Relaxed structures: Fm-3m Al(100) on P2/c GdTaO4(010)

14 cells of Al(100) on 4 of GdTaO4(010), with [015] along [100]; the film is strained by +1.4% and −3.1% in the plane and +1.2% along its normal. The learned potential PET-MAD placed the film on the substrate, for up to three pairs of terminations. DFT then relaxed up to 6 Å on each side of the interface, with the rest of the substrate held and the rest of the film rigid, and the same atoms of each slab alone.

The interface (Al84Gd32O128Ta32), relaxed in r2SCAN+rVV10:
276
Lattice="-10.282 0 0 3.9031 -10.5791 0 0 0 46.08" pbc="T T F"
O -2.362 -7.698 6.57
O 2.779 -7.698 6.57
O -4.326 -5.516 6.569
O 0.815 -5.516 6.569
O -6.884 -2.409 6.57
O -1.743 -2.409 6.57
O -8.848 -0.227 6.569
O -3.707 -0.227 6.569
Gd -6.226 -9.255 7.525
Gd -1.085 -9.255 7.525
Gd -5.607 -3.965 7.525
Gd -0.466 -3.965 7.525
Ta -3.347 -6.61 7.675
Ta 1.794 -6.61 7.675
Ta -7.869 -1.32 7.675
Ta -2.728 -1.32 7.675
O -4.718 -7.854 8.413
O 0.423 -7.854 8.413
O -7.113 -5.369 8.415
O -1.972 -5.369 8.415
O -9.241 -2.564 8.413
O -4.099 -2.564 8.413
O -6.494 -0.079 8.415
O -1.353 -0.079 8.415
O -4.986 -10.516 9.221
O 0.155 -10.516 9.221
O -2.324 -7.998 9.221
O 2.817 -7.998 9.221
O -4.367 -5.226 9.221
O 0.774 -5.226 9.221
O -6.846 -2.709 9.221
O -1.705 -2.709 9.221
Ta -3.654 -9.257 9.909
Ta 1.487 -9.257 9.909
Ta -8.176 -3.968 9.909
Ta -3.035 -3.968 9.909
Gd -5.915 -6.611 10.26
Gd -0.774 -6.611 10.26
Gd -5.296 -1.321 10.26
Gd -0.155 -1.321 10.26
O -2.472 -10.071 11.092
O 2.669 -10.071 11.092
O -4.838 -8.443 11.09
O 0.304 -8.443 11.09
O -6.994 -4.781 11.092
O -1.853 -4.781 11.092
O -4.219 -3.153 11.09
O 0.922 -3.153 11.09
O -7.304 -7.394 11.984
O -2.163 -7.394 11.984
O -4.526 -5.829 11.984
O 0.615 -5.829 11.984
O -6.685 -2.105 11.984
O -1.544 -2.105 11.984
O -9.048 -0.54 11.984
O -3.907 -0.54 11.984
Gd -6.224 -9.257 12.81
Gd -1.083 -9.257 12.81
Gd -5.605 -3.967 12.81
Gd -0.464 -3.967 12.81
Ta -3.344 -6.612 13.203
Ta 1.797 -6.612 13.203
Ta -7.866 -1.322 13.203
Ta -2.725 -1.322 13.203
O -4.678 -7.89 13.921
O 0.463 -7.89 13.921
O -7.151 -5.334 13.921
O -2.01 -5.334 13.921
O -9.2 -2.6 13.921
O -4.059 -2.6 13.921
O -6.532 -0.045 13.921
O -1.391 -0.045 13.921
O -4.988 -10.534 14.595
O 0.153 -10.534 14.595
O -2.32 -7.979 14.595
O 2.821 -7.979 14.595
O -4.369 -5.245 14.595
O 0.772 -5.245 14.595
O -6.842 -2.689 14.595
O -1.701 -2.689 14.595
Ta -3.654 -9.257 15.312
Ta 1.487 -9.257 15.312
Ta -8.176 -3.967 15.312
Ta -3.035 -3.967 15.312
Gd -5.915 -6.612 15.706
Gd -0.774 -6.612 15.706
Gd -5.296 -1.322 15.706
Gd -0.155 -1.322 15.706
O -2.472 -10.039 16.532
O 2.669 -10.039 16.532
O -4.835 -8.474 16.532
O 0.306 -8.474 16.532
O -6.994 -4.75 16.532
O -1.853 -4.75 16.532
O -4.216 -3.185 16.532
O 0.925 -3.185 16.532
O -7.304 -7.394 17.445
O -2.163 -7.394 17.445
O -4.526 -5.829 17.445
O 0.615 -5.829 17.445
O -6.685 -2.105 17.445
O -1.544 -2.105 17.445
O -9.048 -0.54 17.445
O -3.907 -0.54 17.445
Gd -6.224 -9.257 18.272
Gd -1.083 -9.257 18.272
Gd -5.605 -3.967 18.272
Gd -0.464 -3.967 18.272
Ta -3.344 -6.612 18.665
Ta 1.797 -6.612 18.665
Ta -7.866 -1.322 18.665
Ta -2.725 -1.322 18.665
O -4.678 -7.89 19.383
O 0.463 -7.89 19.383
O -7.151 -5.334 19.383
O -2.01 -5.334 19.383
O -9.2 -2.6 19.383
O -4.059 -2.6 19.383
O -6.532 -0.045 19.383
O -1.391 -0.045 19.383
O -4.988 -10.534 20.056
O 0.153 -10.534 20.056
O -2.32 -7.979 20.056
O 2.821 -7.979 20.056
O -4.369 -5.245 20.056
O 0.772 -5.245 20.056
O -6.842 -2.689 20.056
O -1.701 -2.689 20.056
Ta -3.654 -9.257 20.774
Ta 1.487 -9.257 20.774
Ta -8.176 -3.967 20.774
Ta -3.035 -3.967 20.774
Gd -5.915 -6.612 21.167
Gd -0.774 -6.612 21.167
Gd -5.296 -1.322 21.167
Gd -0.155 -1.322 21.167
O -2.472 -10.039 21.994
O 2.669 -10.039 21.994
O -4.835 -8.474 21.994
O 0.306 -8.474 21.994
O -6.994 -4.75 21.994
O -1.853 -4.75 21.994
O -4.216 -3.185 21.994
O 0.925 -3.185 21.994
O -7.312 -7.386 22.911
O 0.626 -5.838 22.912
O -6.667 -2.111 22.914
O -1.578 -2.116 22.855
O -9.012 -0.53 22.854
O -3.925 -0.537 22.916
O -2.168 -7.386 22.962
O -4.517 -5.838 22.96
Gd -6.197 -9.241 23.721
Gd -0.492 -3.984 23.723
Gd -1.08 -9.252 23.752
Gd -5.604 -3.973 23.752
Ta 1.799 -6.611 24.135
Ta -7.865 -1.304 24.091
Ta -2.725 -1.344 24.094
Ta -3.344 -6.612 24.182
O -9.179 -2.607 24.765
O -4.058 -2.608 24.843
O -6.531 -0.041 24.838
O -1.411 -0.039 24.765
O -4.644 -7.887 24.91
O 0.481 -7.882 24.871
O -7.165 -5.341 24.869
O -2.04 -5.342 24.915
O -5.051 -10.521 25.417
O -1.638 -2.706 25.417
O 2.906 -8.01 25.516
O 0.693 -5.214 25.517
O 0.11 -10.477 25.556
O -2.263 -8.04 25.624
O -4.423 -5.19 25.62
O -6.795 -2.745 25.555
Ta 1.542 -9.266 26.178
Ta -8.223 -3.958 26.178
Ta -3.659 -9.309 26.259
Ta -3.03 -3.922 26.27
Gd -0.156 -1.326 26.456
Gd -5.292 -1.323 26.598
Gd -5.904 -6.598 26.701
Gd -0.774 -6.627 26.695
O -3.478 -2.46 27.432
O -7.097 -0.173 27.434
O 2.505 -10.276 27.452
O -4.934 -8.623 27.471
O 0.831 -8.181 27.54
O -7.507 -5.04 27.539
O -1.728 -4.591 27.465
O -9.18 -2.943 27.453
Al -3.292 -1.817 29.208
Al -7.278 -0.817 29.211
Al -5.02 -9.139 29.307
Al -4.263 -5.506 29.343
Al -1.646 -4.076 29.301
Al 0.664 -2.461 29.272
Al -0.95 -0.173 29.272
Al 1.332 -8.357 29.368
Al -2.409 -7.697 29.352
Al -7.997 -4.856 29.369
Al -0.898 -10.109 29.469
Al -5.771 -3.102 29.47
Al -6.553 -7.044 29.725
Al -0.113 -6.169 29.723
Al 1.021 -10.42 31.332
Al -2.977 -9.631 31.305
Al -3.686 -3.581 31.302
Al -7.684 -2.794 31.336
Al -4.489 -7.373 31.424
Al -2.171 -5.837 31.426
Al -1.32 -2.083 31.364
Al -9.248 -0.552 31.366
Al -6.923 -8.943 31.457
Al -0.598 -8.166 31.456
Al 1.809 -6.606 31.536
Al -6.065 -5.047 31.456
Al 0.26 -4.271 31.456
Al -5.283 -1.317 31.457
Al -4.934 -9.266 33.422
Al 1.4 -8.522 33.441
Al -2.548 -7.757 33.447
Al -4.113 -5.456 33.445
Al -8.061 -4.692 33.442
Al -1.727 -3.946 33.423
Al 0.644 -2.427 33.449
Al -3.298 -1.701 33.407
Al -7.266 -0.934 33.407
Al -0.927 -0.208 33.449
Al -0.974 -10.01 33.458
Al -6.481 -7.001 33.473
Al -0.181 -6.212 33.473
Al -5.686 -3.203 33.457
Al 1.001 -10.385 35.445
Al -2.95 -9.629 35.445
Al -6.901 -8.874 35.445
Al -0.57 -8.118 35.445
Al -4.521 -7.362 35.445
Al 1.81 -6.607 35.445
Al -2.14 -5.851 35.445
Al -6.091 -5.096 35.445
Al 0.24 -4.34 35.445
Al -3.711 -3.584 35.445
Al -7.662 -2.829 35.445
Al -1.331 -2.073 35.445
Al -5.282 -1.317 35.445
Al -9.233 -0.562 35.445
Al -0.976 -10.007 37.473
Al -4.927 -9.251 37.473
Al 1.404 -8.496 37.473
Al -2.547 -7.74 37.473
Al -6.498 -6.984 37.473
Al -0.167 -6.229 37.473
Al -4.118 -5.473 37.473
Al -8.069 -4.717 37.473
Al -1.738 -3.962 37.473
Al -5.689 -3.206 37.473
Al 0.642 -2.45 37.473
Al -3.309 -1.695 37.473
Al -7.259 -0.939 37.473
Al -0.928 -0.183 37.473
Al 1 -10.386 39.519
Al -2.95 -9.63 39.519
Al -6.901 -8.874 39.519
Al -0.57 -8.119 39.519
Al -4.521 -7.363 39.519
Al 1.81 -6.607 39.519
Al -2.141 -5.852 39.519
Al -6.092 -5.096 39.519
Al 0.239 -4.341 39.519
Al -3.712 -3.585 39.519
Al -7.663 -2.829 39.519
Al -1.332 -2.074 39.519
Al -5.283 -1.318 39.519
Al -9.234 -0.562 39.519

The strained slab of Fm-3m Al(100) alone (Al84), relaxed in r2SCAN+rVV10:
84
Lattice="-10.282 0 0 3.9031 -10.5791 0 0 0 24" pbc="T T F"
Al -0.968 -10.008 6.928
Al -4.919 -9.252 6.928
Al 1.412 -8.497 6.928
Al -2.539 -7.741 6.928
Al -6.49 -6.986 6.928
Al -0.159 -6.23 6.928
Al -4.11 -5.474 6.928
Al -8.061 -4.719 6.928
Al -1.73 -3.963 6.928
Al -5.68 -3.207 6.928
Al 0.651 -2.452 6.928
Al -3.3 -1.696 6.928
Al -7.251 -0.94 6.928
Al -0.92 -0.185 6.928
Al 1.007 -10.386 8.976
Al -2.943 -9.63 8.976
Al -6.894 -8.875 8.976
Al -0.563 -8.119 8.976
Al -4.514 -7.363 8.976
Al 1.817 -6.608 8.976
Al -2.134 -5.852 8.976
Al -6.085 -5.096 8.976
Al 0.246 -4.341 8.976
Al -3.705 -3.585 8.976
Al -7.656 -2.829 8.976
Al -1.325 -2.074 8.976
Al -5.276 -1.318 8.976
Al -9.227 -0.562 8.976
Al -0.968 -10.008 11.016
Al -4.919 -9.252 11.016
Al 1.412 -8.497 11.016
Al -2.539 -7.741 11.016
Al -6.489 -6.985 11.016
Al -0.159 -6.23 11.016
Al -4.109 -5.474 11.016
Al -8.06 -4.718 11.016
Al -1.729 -3.963 11.016
Al -5.68 -3.207 11.016
Al 0.651 -2.451 11.016
Al -3.3 -1.696 11.016
Al -7.251 -0.94 11.016
Al -0.92 -0.184 11.016
Al 1.008 -10.386 13.015
Al -2.943 -9.63 13.015
Al -6.894 -8.874 13.015
Al -0.563 -8.119 13.015
Al -4.514 -7.363 13.015
Al 1.817 -6.608 13.015
Al -2.134 -5.852 13.015
Al -6.085 -5.096 13.015
Al 0.246 -4.341 13.015
Al -3.705 -3.585 13.015
Al -7.655 -2.829 13.015
Al -1.325 -2.074 13.015
Al -5.275 -1.318 13.015
Al -9.226 -0.562 13.015
Al -0.97 -10.008 15.043
Al -4.92 -9.252 15.043
Al 1.411 -8.496 15.043
Al -2.54 -7.741 15.043
Al -6.491 -6.985 15.043
Al -0.16 -6.229 15.043
Al -4.111 -5.474 15.043
Al -8.062 -4.718 15.043
Al -1.731 -3.963 15.043
Al -5.682 -3.207 15.043
Al 0.649 -2.451 15.043
Al -3.302 -1.696 15.043
Al -7.253 -0.94 15.043
Al -0.922 -0.184 15.043
Al 1.007 -10.387 17.088
Al -2.944 -9.631 17.088
Al -6.895 -8.875 17.088
Al -0.564 -8.12 17.088
Al -4.515 -7.364 17.088
Al 1.816 -6.608 17.088
Al -2.135 -5.853 17.088
Al -6.085 -5.097 17.088
Al 0.246 -4.341 17.088
Al -3.705 -3.586 17.088
Al -7.656 -2.83 17.088
Al -1.325 -2.074 17.088
Al -5.276 -1.319 17.088
Al -9.227 -0.563 17.088
